Relaxed crystal structures

Ti17Ir18Sn (P4/mmm), relaxed in r2SCAN:
{"group": "P4/mmm", "cell": {"a": 8.814, "c": 6.939}, "sites": [["Sn", "1a", 0, 0, 0], ["Ti", "1b", 0, 0, 0.5], ["Ti", "4l", 0.3204, 0, 0], ["Ti", "4m", 0.3467, 0, 0.5], ["Ti", "4j", 0.3272, 0.3272, 0], ["Ti", "4k", 0.3413, 0.3413, 0.5], ["Ir", "8r", 0.1693, 0.1693, 0.2734], ["Ir", "8t", 0.165, 0.5, 0.2302], ["Ir", "2h", 0.5, 0.5, 0.2217]]}

Ti17TaIr18 (P4/mmm), relaxed in r2SCAN:
{"group": "P4/mmm", "cell": {"a": 8.811, "c": 6.907}, "sites": [["Ta", "1a", 0, 0, 0], ["Ti", "1b", 0, 0, 0.5], ["Ti", "4l", 0.3147, 0, 0], ["Ti", "4m", 0.3448, 0, 0.5], ["Ti", "4j", 0.3249, 0.3249, 0], ["Ti", "4k", 0.3433, 0.3433, 0.5], ["Ir", "8r", 0.1679, 0.1679, 0.2754], ["Ir", "8t", 0.1658, 0.5, 0.2349], ["Ir", "2h", 0.5, 0.5, 0.2193]]}

Ti17Ir18Sn (P4/mmm), relaxed in PBEsol:
{"group": "P4/mmm", "cell": {"a": 8.752, "c": 6.912}, "sites": [["Sn", "1a", 0, 0, 0], ["Ti", "1b", 0, 0, 0.5], ["Ti", "4l", 0.3219, 0, 0], ["Ti", "4m", 0.3456, 0, 0.5], ["Ti", "4j", 0.3272, 0.3272, 0], ["Ti", "4k", 0.3413, 0.3413, 0.5], ["Ir", "8r", 0.1692, 0.1692, 0.2721], ["Ir", "8t", 0.1654, 0.5, 0.2335], ["Ir", "2h", 0.5, 0.5, 0.2232]]}

YTi17Ir18 (P4/mmm), relaxed in r2SCAN:
{"group": "P4/mmm", "cell": {"a": 8.862, "c": 6.926}, "sites": [["Y", "1a", 0, 0, 0], ["Ti", "1b", 0, 0, 0.5], ["Ti", "4l", 0.3281, 0, 0], ["Ti", "4m", 0.3433, 0, 0.5], ["Ti", "4j", 0.3245, 0.3245, 0], ["Ti", "4k", 0.3433, 0.3433, 0.5], ["Ir", "8r", 0.1721, 0.1721, 0.2791], ["Ir", "8t", 0.1671, 0.5, 0.2392], ["Ir", "2h", 0.5, 0.5, 0.2194]]}

Ti17Ir18Si (P4/mmm), relaxed in r2SCAN:
{"group": "P4/mmm", "cell": {"a": 8.778, "c": 6.875}, "sites": [["Si", "1a", 0, 0, 0], ["Ti", "1b", 0, 0, 0.5], ["Ti", "4l", 0.3416, 0, 0], ["Ti", "4m", 0.3139, 0, 0.5], ["Ti", "4j", 0.3426, 0.3426, 0], ["Ti", "4k", 0.3243, 0.3243, 0.5], ["Ir", "8r", 0.1646, 0.1646, 0.223], ["Ir", "8t", 0.165, 0.5, 0.2632], ["Ir", "2h", 0.5, 0.5, 0.2788]]}
